Relaxed crystal structures

LiNbF6 (R-3), relaxed in r2SCAN+rVV10:
{"group": "R-3", "cell": {"a": 5.009, "c": 13.619}, "sites": [["Li", "3a", 0, 0, 0], ["Nb", "3b", 0, 0, 0.5], ["F", "18f", 0.0074, 0.376, 0.2476]]}

CaSiF6 (R-3), relaxed in r2SCAN+rVV10:
{"group": "R-3", "cell": {"a": 5.003, "c": 13.818}, "sites": [["Ca", "3a", 0, 0, 0], ["Si", "3b", 0, 0, 0.5], ["F", "18f", 0.0579, 0.391, 0.2376]]}

MgHfF6 (R-3), relaxed in r2SCAN+rVV10:
{"group": "R-3", "cell": {"a": 5.195, "c": 13.895}, "sites": [["Mg", "3a", 0, 0, 0], ["Hf", "3b", 0, 0, 0.5], ["F", "18f", -0.0035, 0.3836, 0.2503]]}

KAsF6 (R-3), relaxed in r2SCAN+rVV10:
{"group": "R-3", "cell": {"a": 5.244, "c": 14.579}, "sites": [["K", "3a", 0, 0, 0], ["As", "3b", 0, 0, 0.5], ["F", "18f", 0.121, 0.3621, 0.2356]]}

NaSbF6 (R-3), relaxed in r2SCAN+rVV10:
{"group": "R-3", "cell": {"a": 5.114, "c": 14.876}, "sites": [["Na", "3a", 0, 0, 0], ["Sb", "3b", 0, 0, 0.5], ["F", "18f", 0.0314, 0.3667, 0.2408]]}

MgSiF6 (R-3), relaxed in r2SCAN+rVV10:
{"group": "R-3", "cell": {"a": 4.84, "c": 12.731}, "sites": [["Mg", "3a", 0, 0, 0], ["Si", "3b", 0, 0, 0.5], ["F", "18f", 0.0291, 0.4064, 0.2433]]}

BeSiF6 (R-3), relaxed in r2SCAN+rVV10:
{"group": "R-3", "cell": {"a": 4.565, "c": 11.889}, "sites": [["Be", "3a", 0, 0, 0], ["Si", "3b", 0, 0, 0.5], ["F", "18f", 0.0061, 0.3983, 0.2487]]}

LuAlF6 (R-3), relaxed in r2SCAN+rVV10:
{"group": "R-3", "cell": {"a": 5.096, "c": 13.758}, "sites": [["Lu", "3a", 0, 0, 0], ["Al", "3b", 0, 0, 0.5], ["F", "18f", 0.0326, 0.3936, 0.2428]]}
